Relaxed structures from a DFT study of gaseous Mo(EtCp)H2; name: (ethylcyclopentadienyl)dihydridomolybdenum

They can include metastable forms and fragments. An ion may have rearranged or come apart. Learned potentials proposed many of the starting structures.

The neutral form of Mo(EtCp)H2 (7 C, 11 H and 1 Mo atoms, quartet), relaxed in ωB97X-D3(BJ):
19
pbc="F F F"
Mo 1.284 1.066 0.58
C -0.949 0.688 1.255
C -0.584 -0.187 0.187
C -1.209 -0.223 -1.184
C -0.212 -0.478 -2.315
C 0.422 -1.083 0.693
C 0.696 -0.733 2.036
C -0.132 0.382 2.373
H -1.691 1.484 1.192
H -1.727 0.735 -1.352
H -1.988 -1.005 -1.187
H -0.722 -0.485 -3.29
H 0.564 0.304 -2.339
H 0.294 -1.449 -2.197
H 0.9 -1.883 0.13
H 1.425 -1.212 2.689
H -0.147 0.895 3.335
H 1.017 2.53 -0.341
H 2.758 0.654 -0.266

The cation of Mo(EtCp)H2 (7 C, 11 H and 1 Mo atoms, charge +1, triplet), relaxed in ωB97X-D3(BJ):
19
pbc="F F F"
Mo 1.377 0.071 0.182
C -0.544 1.062 0.724
C -0.864 -0.254 0.247
C -1.441 -0.563 -1.113
C -0.359 -0.335 -2.179
C -0.271 -1.186 1.135
C 0.428 -0.448 2.147
C 0.234 0.949 1.914
H -0.849 1.999 0.252
H -2.313 0.077 -1.312
H -1.789 -1.606 -1.138
H -0.694 -0.625 -3.186
H -0.059 0.727 -2.244
H 0.54 -0.968 -1.989
H -0.328 -2.273 1.054
H 0.989 -0.88 2.978
H 0.581 1.768 2.542
H 2.488 1.472 0.331
H 2.875 1.012 -0.346

The anion of Mo(EtCp)H2 (7 C, 11 H and 1 Mo atoms, charge -1, quintet), relaxed in ωB97X-D3(BJ):
19
pbc="F F F"
Mo 0.209 1.745 -0.76
C -0.797 -0.543 -0.915
C -0.352 -0.358 0.425
C 0.693 -1.166 1.154
C 1.912 -1.525 0.304
C -1.149 0.676 1.002
C -2.063 1.144 0.018
C -1.83 0.403 -1.175
H -0.393 -1.258 -1.633
H 0.232 -2.094 1.547
H 1.022 -0.588 2.034
H 2.651 -2.1 0.888
H 1.625 -2.138 -0.567
H 2.389 -0.606 -0.073
H -1.059 1.043 2.027
H -2.797 1.94 0.147
H -2.361 0.527 -2.12
H 0.172 2.921 -2.118
H 1.894 1.979 -0.184
